Relaxed structures from a DFT study of MeNH2 adsorbed on bare Cu(111)

They can include metastable forms and reference structures, such as a clean host or a free molecule. Learned potentials proposed many of the starting structures, and made any amorphous part.

A slab (CCu64H5N), relaxed in r2SCAN+rVV10 with the first 32 atoms held:
71
Lattice="10.07 0 0 -5.035 8.7209 0 0 0 23" pbc="T T F"
Cu 0 1.454 5
Cu 2.518 1.454 5
Cu 5.035 1.454 5
Cu 7.553 1.454 5
Cu -1.259 3.634 5
Cu 1.259 3.634 5
Cu 3.776 3.634 5
Cu 6.294 3.634 5
Cu -2.518 5.814 5
Cu 0 5.814 5
Cu 2.518 5.814 5
Cu 5.035 5.814 5
Cu -3.776 7.994 5
Cu -1.259 7.994 5
Cu 1.259 7.994 5
Cu 3.776 7.994 5
Cu 1.259 0.727 7.056
Cu 3.776 0.727 7.056
Cu 6.294 0.727 7.056
Cu 8.811 0.727 7.056
Cu 0 2.907 7.056
Cu 2.518 2.907 7.056
Cu 5.035 2.907 7.056
Cu 7.553 2.907 7.056
Cu -1.259 5.087 7.056
Cu 1.259 5.087 7.056
Cu 3.776 5.087 7.056
Cu 6.294 5.087 7.056
Cu -2.518 7.267 7.056
Cu 0 7.267 7.056
Cu 2.518 7.267 7.056
Cu 5.035 7.267 7.056
Cu 2.478 0.02 9.088
Cu 4.999 0.021 9.092
Cu 7.52 0.021 9.092
Cu 10.033 0.021 9.096
Cu 1.222 2.199 9.09
Cu 3.74 2.2 9.097
Cu 6.258 2.201 9.101
Cu 8.776 2.198 9.092
Cu -0.038 4.402 9.128
Cu 2.482 4.38 9.091
Cu 5 4.382 9.097
Cu 7.517 4.38 9.092
Cu -1.278 6.552 9.125
Cu 1.204 6.552 9.128
Cu 3.742 6.563 9.09
Cu 6.257 6.564 9.088
Cu -0.044 1.477 11.129
Cu 2.471 1.478 11.133
Cu 4.989 1.482 11.135
Cu 7.508 1.479 11.137
Cu -1.319 3.64 11.108
Cu 1.229 3.637 11.104
Cu 3.737 3.656 11.127
Cu 6.246 3.659 11.135
Cu -2.59 5.836 11.103
Cu 2.499 5.838 11.105
Cu 4.991 5.841 11.133
Cu -3.822 8.02 11.126
Cu -1.314 8.045 11.103
Cu 1.223 8.043 11.107
Cu 3.733 8.02 11.13
Cu -0.042 5.838 11.29
N -0.133 5.894 13.369
H -1.053 5.538 13.613
H -0.136 6.88 13.617
H 0.891 4.127 13.854
H 1.884 5.584 13.863
C 0.908 5.181 14.135
H 0.761 5.273 15.214

A slab (CCu64H5N), relaxed in r2SCAN+rVV10 with the first 32 atoms held:
71
Lattice="10.07 0 0 -5.035 8.7209 0 0 0 23" pbc="T T F"
Cu 0 1.454 5
Cu 2.518 1.454 5
Cu 5.035 1.454 5
Cu 7.553 1.454 5
Cu -1.259 3.634 5
Cu 1.259 3.634 5
Cu 3.776 3.634 5
Cu 6.294 3.634 5
Cu -2.518 5.814 5
Cu 0 5.814 5
Cu 2.518 5.814 5
Cu 5.035 5.814 5
Cu -3.776 7.994 5
Cu -1.259 7.994 5
Cu 1.259 7.994 5
Cu 3.776 7.994 5
Cu 1.259 0.727 7.056
Cu 3.776 0.727 7.056
Cu 6.294 0.727 7.056
Cu 8.811 0.727 7.056
Cu 0 2.907 7.056
Cu 2.518 2.907 7.056
Cu 5.035 2.907 7.056
Cu 7.553 2.907 7.056
Cu -1.259 5.087 7.056
Cu 1.259 5.087 7.056
Cu 3.776 5.087 7.056
Cu 6.294 5.087 7.056
Cu -2.518 7.267 7.056
Cu 0 7.267 7.056
Cu 2.518 7.267 7.056
Cu 5.035 7.267 7.056
Cu 2.48 0.021 9.097
Cu 4.998 0.021 9.099
Cu 7.517 0.02 9.097
Cu 10.033 0.02 9.096
Cu 1.223 2.2 9.093
Cu 3.74 2.201 9.098
Cu 6.257 2.201 9.098
Cu 8.774 2.201 9.099
Cu -0.04 4.383 9.108
Cu 2.482 4.382 9.095
Cu 4.998 4.382 9.096
Cu 7.518 4.38 9.099
Cu -1.294 6.561 9.1
Cu 1.222 6.562 9.1
Cu 3.74 6.562 9.097
Cu 6.255 6.563 9.093
Cu -0.043 1.476 11.123
Cu 2.471 1.479 11.13
Cu 4.988 1.481 11.131
Cu 7.504 1.476 11.127
Cu -1.31 3.652 11.14
Cu 1.221 3.653 11.116
Cu 3.731 3.66 11.13
Cu 6.242 3.66 11.125
Cu -2.572 5.844 11.115
Cu -0.041 5.85 11.137
Cu 2.476 5.84 11.125
Cu 4.988 5.84 11.129
Cu -3.823 8.021 11.129
Cu -1.308 8.025 11.127
Cu 1.215 8.025 11.128
Cu 3.731 8.021 11.129
H -0.188 5.569 13.284
H -0.671 3.1 13.632
H -2.097 3.937 13.644
N -1.198 3.829 14.102
C -0.469 5.068 14.243
H 0.46 4.888 14.785
H -1.067 5.785 14.806

A slab (CCu64H5N), relaxed in rev-vdW-DF2 with the first 32 atoms held:
71
Lattice="10.204 0 0 -5.102 8.8369 0 0 0 23.3059" pbc="T T F"
Cu 0 1.473 5.066
Cu 2.551 1.473 5.066
Cu 5.102 1.473 5.066
Cu 7.653 1.473 5.066
Cu -1.276 3.682 5.066
Cu 1.276 3.682 5.066
Cu 3.826 3.682 5.066
Cu 6.378 3.682 5.066
Cu -2.551 5.891 5.066
Cu 0 5.891 5.066
Cu 2.551 5.891 5.066
Cu 5.102 5.891 5.066
Cu -3.826 8.1 5.066
Cu -1.276 8.1 5.066
Cu 1.276 8.1 5.066
Cu 3.826 8.1 5.066
Cu 1.276 0.737 7.15
Cu 3.826 0.737 7.15
Cu 6.378 0.737 7.15
Cu 8.928 0.737 7.15
Cu 0 2.946 7.15
Cu 2.551 2.946 7.15
Cu 5.102 2.946 7.15
Cu 7.653 2.946 7.15
Cu -1.276 5.155 7.15
Cu 1.276 5.155 7.15
Cu 3.826 5.155 7.15
Cu 6.378 5.155 7.15
Cu -2.551 7.364 7.15
Cu 0 7.364 7.15
Cu 2.552 7.364 7.15
Cu 5.102 7.364 7.15
Cu 2.515 0.019 9.206
Cu 5.07 0.019 9.209
Cu 7.624 0.019 9.21
Cu 10.171 0.02 9.215
Cu 1.242 2.226 9.208
Cu 3.794 2.227 9.215
Cu 6.345 2.228 9.219
Cu 8.897 2.225 9.209
Cu 2.519 4.437 9.208
Cu 5.07 4.438 9.215
Cu 7.621 4.437 9.21
Cu -0.034 4.46 9.248
Cu -1.291 6.637 9.245
Cu 1.222 6.638 9.248
Cu 3.796 6.649 9.207
Cu 6.344 6.65 9.206
Cu -2.618 5.91 11.249
Cu 2.54 5.913 11.247
Cu -1.325 8.15 11.248
Cu -0.038 1.494 11.278
Cu 2.511 1.495 11.281
Cu 5.062 1.5 11.283
Cu 7.615 1.496 11.284
Cu -1.33 3.685 11.253
Cu 1.252 3.683 11.252
Cu 3.793 3.702 11.276
Cu 6.335 3.704 11.283
Cu 5.064 5.916 11.28
Cu -3.866 8.124 11.275
Cu 1.246 8.147 11.255
Cu 3.79 8.124 11.277
Cu -0.033 5.913 11.445
N -0.152 5.96 13.548
H -0.957 5.369 13.785
H -0.424 6.921 13.78
H 1.297 4.522 14.079
H 1.879 6.2 14.063
C 1.033 5.556 14.338
H 0.855 5.628 15.422

A slab (CCu64H5N), relaxed in vdW-DF2 with the first 32 atoms held:
71
Lattice="10.6168 0 0 -5.3084 9.1944 0 0 0 24.2489" pbc="T T F"
Cu 0 1.533 5.271
Cu 2.655 1.533 5.271
Cu 5.308 1.533 5.271
Cu 7.963 1.533 5.271
Cu -1.327 3.831 5.271
Cu 1.327 3.831 5.271
Cu 3.981 3.831 5.271
Cu 6.636 3.831 5.271
Cu -2.655 6.13 5.271
Cu 0 6.13 5.271
Cu 2.655 6.13 5.271
Cu 5.308 6.13 5.271
Cu -3.981 8.428 5.271
Cu -1.327 8.428 5.271
Cu 1.327 8.428 5.271
Cu 3.981 8.428 5.271
Cu 1.327 0.766 7.439
Cu 3.981 0.766 7.439
Cu 6.636 0.766 7.439
Cu 9.289 0.766 7.439
Cu 0 3.065 7.439
Cu 2.655 3.065 7.439
Cu 5.308 3.065 7.439
Cu 7.963 3.065 7.439
Cu -1.327 5.363 7.439
Cu 1.327 5.363 7.439
Cu 3.981 5.363 7.439
Cu 6.636 5.363 7.439
Cu -2.655 7.662 7.439
Cu 0 7.662 7.439
Cu 2.655 7.662 7.439
Cu 5.308 7.662 7.439
Cu 2.626 0.013 9.574
Cu 5.286 0.013 9.579
Cu 7.943 0.013 9.578
Cu 10.593 0.014 9.587
Cu 1.302 2.309 9.575
Cu 3.958 2.311 9.586
Cu 6.612 2.312 9.589
Cu 9.269 2.309 9.577
Cu -0.026 4.638 9.63
Cu 2.632 4.61 9.577
Cu 5.285 4.612 9.586
Cu 7.94 4.61 9.579
Cu -1.33 6.898 9.624
Cu 1.279 6.898 9.63
Cu 3.96 6.912 9.574
Cu 6.611 6.914 9.574
Cu -0.022 1.543 11.743
Cu 2.629 1.545 11.746
Cu 7.941 1.545 11.746
Cu 5.284 1.551 11.747
Cu -1.37 3.818 11.713
Cu 1.324 3.815 11.708
Cu 3.964 3.841 11.742
Cu 6.607 3.842 11.747
Cu -2.715 6.138 11.706
Cu 2.667 6.141 11.706
Cu 5.285 6.145 11.746
Cu -4.006 8.443 11.74
Cu 3.962 8.442 11.742
Cu -1.364 8.476 11.706
Cu 1.317 8.471 11.714
Cu -0.014 6.138 11.932
N -0.148 6.199 14.142
H -1.011 5.708 14.372
H -0.307 7.179 14.375
H 1.127 4.606 14.704
H 1.893 6.199 14.704
C 0.984 5.655 14.961
H 0.796 5.746 16.033

A slab (CCu64H5N), relaxed in RPBE with the first 32 atoms held:
71
Lattice="10.3882 0 0 -5.1941 8.9965 0 0 0 23.7268" pbc="T T F"
Cu 0 1.5 5.158
Cu 2.598 1.5 5.158
Cu 5.194 1.5 5.158
Cu 7.792 1.5 5.158
Cu -1.299 3.749 5.158
Cu 1.299 3.749 5.158
Cu 3.895 3.749 5.158
Cu 6.493 3.749 5.158
Cu -2.598 5.998 5.158
Cu 0 5.998 5.158
Cu 2.598 5.998 5.158
Cu 5.194 5.998 5.158
Cu -3.895 8.247 5.158
Cu -1.299 8.247 5.158
Cu 1.299 8.247 5.158
Cu 3.895 8.247 5.158
Cu 1.299 0.75 7.279
Cu 3.895 0.75 7.279
Cu 6.493 0.75 7.279
Cu 9.089 0.75 7.279
Cu 0 2.999 7.279
Cu 2.598 2.999 7.279
Cu 5.194 2.999 7.279
Cu 7.792 2.999 7.279
Cu -1.299 5.248 7.279
Cu 1.299 5.248 7.279
Cu 3.895 5.248 7.279
Cu 6.493 5.248 7.279
Cu -2.598 7.497 7.279
Cu 0 7.497 7.279
Cu 2.598 7.497 7.279
Cu 5.194 7.497 7.279
Cu 2.56 0.019 9.369
Cu 5.16 0.02 9.372
Cu 7.759 0.019 9.372
Cu 10.354 0.02 9.377
Cu 1.263 2.268 9.372
Cu 3.861 2.268 9.378
Cu 6.459 2.269 9.38
Cu 9.057 2.266 9.371
Cu -0.035 4.543 9.416
Cu 2.563 4.517 9.372
Cu 5.16 4.519 9.378
Cu 7.757 4.518 9.371
Cu -1.313 6.756 9.414
Cu 1.241 6.757 9.418
Cu 3.862 6.769 9.37
Cu 6.458 6.771 9.368
Cu -1.356 3.752 11.444
Cu -2.666 6.017 11.443
Cu 2.582 6.018 11.446
Cu -1.349 8.297 11.445
Cu 1.266 8.295 11.45
Cu -0.041 1.522 11.471
Cu 2.554 1.523 11.474
Cu 5.152 1.528 11.475
Cu 7.751 1.523 11.476
Cu 1.273 3.753 11.451
Cu 3.859 3.77 11.471
Cu 6.448 3.771 11.475
Cu 5.154 6.024 11.472
Cu -3.937 8.272 11.468
Cu 3.857 8.272 11.469
Cu -0.033 6.022 11.689
N -0.217 6.018 13.888
H -0.743 5.167 14.093
H -0.852 6.794 14.088
H 1.638 5.253 14.566
H 1.524 7.025 14.551
C 0.976 6.102 14.775
H 0.704 6.094 15.843
